Relaxed crystal structures

Cu2BeSnSe4 (I-4), relaxed in HSE06:
{"group": "I-4", "cell": {"a": 5.624, "c": 10.994}, "sites": [["Cu", "2a", 0, 0, 0], ["Cu", "2c", 0, 0.5, 0.25], ["Be", "2b", 0, 0, 0.5], ["Sn", "2d", 0, 0.5, 0.75], ["Se", "8g", 0.2254, 0.2444, 0.3866]]}

Cu2CdSnTe2Se2 (Fmm2), relaxed in HSE06:
{"group": "Fmm2", "cell": {"a": 8.563, "b": 8.652, "c": 11.927}, "sites": [["Cu", "8b", 0.25, 0.25, 0], ["Cd", "4a", 0, 0, 0.2283], ["Sn", "4a", 0, 0, 0.7336], ["Te", "8c", 0, 0.248, 0.878], ["Se", "8d", 0.2397, 0, 0.6012]]}

Cu2CdSnTe2Se2 (C2), relaxed in HSE06:
{"group": "C2", "cell": {"a": 13.321, "b": 6.085, "c": 6.074, "beta": 116.38}, "sites": [["Cu", "4c", 0.25, 0, 0.7237], ["Cd", "2a", 0, 0.9867, 0], ["Sn", "2b", 0, 0.5212, 0.5], ["Te", "4c", 0.1418, 0.2599, 0.8848], ["Se", "4c", 0.1353, 0.7483, 0.3904]]}

AgCuHgSnS4 (I-4), relaxed in HSE06:
{"group": "I-4", "cell": {"a": 5.783, "c": 11.087}, "sites": [["Ag", "2a", 0, 0, 0], ["Sn", "2b", 0, 0, 0.5], ["Cu", "2c", 0, 0.5, 0.25], ["Hg", "2d", 0, 0.5, 0.75], ["S", "8g", 0.2445, 0.2787, 0.1283]]}

Cu2CdSnTeSe3 (Cm), relaxed in HSE06:
{"group": "Cm", "cell": {"a": 8.485, "b": 8.434, "c": 7.198, "beta": 125.55}, "sites": [["Cu", "4b", 0, 0.2367, 0], ["Cd", "2a", 0.4957, 0, 0.478], ["Sn", "2a", 0.9827, 0, 0.4842], ["Te", "2a", 0.3798, 0, 0.7729], ["Se", "2a", 0.8819, 0, 0.7584], ["Se", "4b", 0.3552, 0.2592, 0.2137]]}

AgCuCdSnS4 (I-4), relaxed in HSE06:
{"group": "I-4", "cell": {"a": 5.718, "c": 11.278}, "sites": [["Ag", "2a", 0, 0, 0], ["Cu", "2b", 0, 0, 0.5], ["Cd", "2c", 0, 0.5, 0.25], ["Sn", "2d", 0, 0.5, 0.75], ["S", "8g", 0.2222, 0.2442, 0.6218]]}
